Relaxed structures: Fm-3m NaF(100) on P63mc ZnO(10-10)

5 cells of NaF(100) on 3 of ZnO(10-10), with [011] along [1-210]; the film is strained by +0.5% and −2.9% in the plane and +0.6% along its normal. The learned potential PET-MAD placed the film on the substrate, for up to three pairs of terminations. DFT then relaxed up to 6 Å on each side of the interface, with the rest of the substrate held and the rest of the film rigid, and the same atoms of each slab alone.

The interface (40 F, 40 Na, 48 O and 48 Zn atoms), relaxed in r2SCAN+rVV10:
176
Lattice="3.232 0 0 0 15.6056 0 0 0 53.76" pbc="T T F"
O 1.613 3.217 7.443
O 1.613 8.418 7.443
O 1.613 13.62 7.443
Zn 1.609 5.027 7.767
Zn 1.609 10.229 7.767
Zn 1.609 15.431 7.767
Zn 3.229 2.608 8.245
Zn 3.229 7.809 8.245
Zn 3.229 13.011 8.245
O 3.225 0.644 8.371
O 3.225 5.846 8.371
O 3.225 11.047 8.371
O 3.231 3.235 10.201
O 3.231 8.436 10.201
O 3.231 13.638 10.201
Zn 3.231 5.194 10.274
Zn 3.231 10.396 10.274
Zn 3.231 15.598 10.274
Zn 1.615 2.624 11.119
Zn 1.615 7.826 11.119
Zn 1.615 13.028 11.119
O 1.615 0.644 11.15
O 1.615 5.846 11.15
O 1.615 11.048 11.15
Zn 1.616 0.002 13.004
O 1.616 3.228 13.004
Zn 1.616 5.204 13.004
O 1.616 8.43 13.004
Zn 1.616 10.406 13.004
O 1.616 13.632 13.004
O 0 0.627 13.937
Zn 0 2.603 13.937
O 0 5.829 13.937
Zn 0 7.805 13.937
O 0 11.031 13.937
Zn 0 13.007 13.937
Zn 0 0.002 15.803
O 0 3.228 15.803
Zn 0 5.204 15.803
O 0 8.43 15.803
Zn 0 10.406 15.803
O 0 13.632 15.803
O 1.616 0.627 16.736
Zn 1.616 2.603 16.736
O 1.616 5.829 16.736
Zn 1.616 7.805 16.736
O 1.616 11.031 16.736
Zn 1.616 13.007 16.736
Zn 1.616 0.002 18.602
O 1.616 3.228 18.602
Zn 1.616 5.204 18.602
O 1.616 8.43 18.602
Zn 1.616 10.406 18.602
O 1.616 13.632 18.602
O 0 0.627 19.535
Zn 0 2.603 19.535
O 0 5.829 19.535
Zn 0 7.805 19.535
O 0 11.031 19.535
Zn 0 13.007 19.535
Zn 0 0.002 21.401
O 0 3.228 21.401
Zn 0 5.204 21.401
O 0 8.43 21.401
Zn 0 10.406 21.401
O 0 13.632 21.401
O 1.616 0.627 22.334
Zn 1.616 2.603 22.334
O 1.616 5.829 22.334
Zn 1.616 7.805 22.334
O 1.616 11.031 22.334
Zn 1.616 13.007 22.334
Zn 1.613 0.003 24.177
O 1.627 3.242 24.226
Zn 1.605 5.227 24.21
O 1.623 8.393 24.215
Zn 1.601 10.368 24.192
O 1.624 13.639 24.195
O 3.229 0.673 25.049
O 3.221 5.806 25.15
O 3.217 10.998 25.086
Zn 0.009 12.947 25.07
Zn 0.013 2.637 25.153
Zn 0.008 7.781 25.15
Zn 3.215 15.533 26.847
O 0.032 13.586 26.941
O 0.034 8.492 27.022
Zn 3.178 10.489 27.017
O 0.042 3.155 27.134
Zn 3.189 5.167 27.053
O 1.599 0.422 27.793
Zn 1.668 2.308 27.814
Zn 1.658 7.729 27.756
Zn 1.655 12.983 27.802
O 1.571 5.839 27.864
O 1.559 11.084 27.883
Na 0.17 0.089 29.728
F 1.823 7.986 29.849
F 1.797 13.857 29.765
F 1.831 1.945 29.984
Na 0.23 6.261 30.002
Na 0.228 9.58 30.096
Na 0.22 3.411 30.343
Na 0.21 12.374 30.316
F 1.848 4.828 30.481
F 1.846 10.964 30.597
F 0.207 0.096 32.207
Na 1.825 1.673 32.402
Na 1.823 14.155 32.432
F 0.216 6.399 32.519
Na 1.831 7.922 32.472
F 0.213 3.205 32.582
Na 1.83 4.833 32.626
F 0.216 9.434 32.58
F 0.21 12.642 32.58
Na 1.828 11.003 32.694
Na 0.211 0.122 34.78
F 1.827 1.648 34.776
Na 0.212 3.225 34.837
Na 0.212 6.375 34.83
F 1.829 7.916 34.844
Na 0.211 12.623 34.849
F 1.827 14.195 34.782
F 1.828 4.795 34.867
Na 0.212 9.459 34.855
F 1.828 11.054 34.896
F 0.211 0.12 37.135
Na 1.827 1.681 37.135
F 0.211 3.242 37.135
Na 1.827 4.802 37.135
F 0.211 6.363 37.135
Na 1.827 7.923 37.135
F 0.211 9.484 37.135
Na 1.827 11.044 37.135
F 0.211 12.605 37.135
Na 1.827 14.166 37.135
Na 0.211 0.12 39.422
F 1.827 1.681 39.422
Na 0.211 3.242 39.422
F 1.827 4.802 39.422
Na 0.211 6.363 39.422
F 1.827 7.923 39.422
Na 0.211 9.484 39.422
F 1.827 11.044 39.422
Na 0.211 12.605 39.422
F 1.827 14.166 39.422
F 0.211 0.12 41.709
Na 1.827 1.681 41.709
F 0.211 3.242 41.709
Na 1.827 4.802 41.709
F 0.211 6.363 41.709
Na 1.827 7.923 41.709
F 0.211 9.484 41.709
Na 1.827 11.044 41.709
F 0.211 12.605 41.709
Na 1.827 14.166 41.709
Na 0.217 0.124 44.012
F 1.835 1.685 44.005
Na 0.217 3.245 44.012
F 1.835 4.806 44.005
Na 0.217 6.366 44.012
F 1.835 7.927 44.005
Na 0.217 9.487 44.012
F 1.835 11.048 44.005
Na 0.217 12.608 44.012
F 1.835 14.169 44.005
F 0.214 0.119 46.332
Na 1.828 1.679 46.294
F 0.214 3.24 46.332
Na 1.828 4.8 46.294
F 0.214 6.361 46.332
Na 1.828 7.921 46.294
F 0.214 9.482 46.332
Na 1.828 11.042 46.294
F 0.214 12.603 46.332
Na 1.828 14.163 46.294

The strained slab of Fm-3m NaF(100) alone (40 F and 40 Na atoms), relaxed in r2SCAN+rVV10:
80
Lattice="3.232 0 0 0 15.6056 0 0 0 30.24" pbc="T T F"
Na 0.21 0.126 7.096
F 1.826 1.686 7.077
Na 0.21 3.247 7.093
F 1.826 4.807 7.078
Na 0.21 6.368 7.093
F 1.826 7.929 7.076
Na 0.21 9.491 7.092
F 1.826 11.05 7.076
Na 0.21 12.609 7.092
F 1.826 14.171 7.077
F 0.209 0.127 9.387
Na 1.825 1.687 9.382
F 0.209 3.248 9.387
Na 1.825 4.809 9.385
F 0.209 6.37 9.387
Na 1.825 7.93 9.38
F 0.209 9.491 9.387
Na 1.825 11.051 9.387
F 0.209 12.612 9.387
Na 1.825 14.172 9.382
Na 0.209 0.128 11.686
F 1.825 1.689 11.685
Na 0.209 3.249 11.686
F 1.825 4.81 11.686
Na 0.209 6.37 11.685
F 1.825 7.931 11.685
Na 0.209 9.491 11.686
F 1.825 11.053 11.686
Na 0.209 12.613 11.686
F 1.825 14.174 11.685
F 0.209 0.13 13.984
Na 1.825 1.69 13.984
F 0.209 3.251 13.984
Na 1.825 4.811 13.984
F 0.209 6.372 13.984
Na 1.825 7.932 13.984
F 0.209 9.493 13.984
Na 1.825 11.053 13.984
F 0.209 12.614 13.984
Na 1.825 14.175 13.984
Na 0.209 0.13 16.271
F 1.825 1.69 16.271
Na 0.209 3.251 16.271
F 1.825 4.811 16.271
Na 0.209 6.372 16.271
F 1.825 7.932 16.271
Na 0.209 9.493 16.271
F 1.825 11.053 16.271
Na 0.209 12.614 16.271
F 1.825 14.175 16.271
F 0.209 0.13 18.558
Na 1.825 1.69 18.558
F 0.209 3.251 18.558
Na 1.825 4.811 18.558
F 0.209 6.372 18.558
Na 1.825 7.932 18.558
F 0.209 9.493 18.558
Na 1.825 11.053 18.558
F 0.209 12.614 18.558
Na 1.825 14.175 18.558
Na 0.215 0.133 20.861
F 1.832 1.694 20.854
Na 0.215 3.254 20.861
F 1.832 4.815 20.854
Na 0.215 6.375 20.861
F 1.832 7.936 20.854
Na 0.215 9.496 20.861
F 1.832 11.057 20.854
Na 0.215 12.617 20.861
F 1.832 14.179 20.854
Na 1.826 1.688 23.143
Na 1.826 4.809 23.143
Na 1.826 7.93 23.143
Na 1.826 11.051 23.143
Na 1.826 14.172 23.143
F 0.212 0.128 23.181
F 0.212 3.249 23.181
F 0.212 6.37 23.181
F 0.212 9.491 23.181
F 0.212 12.612 23.181
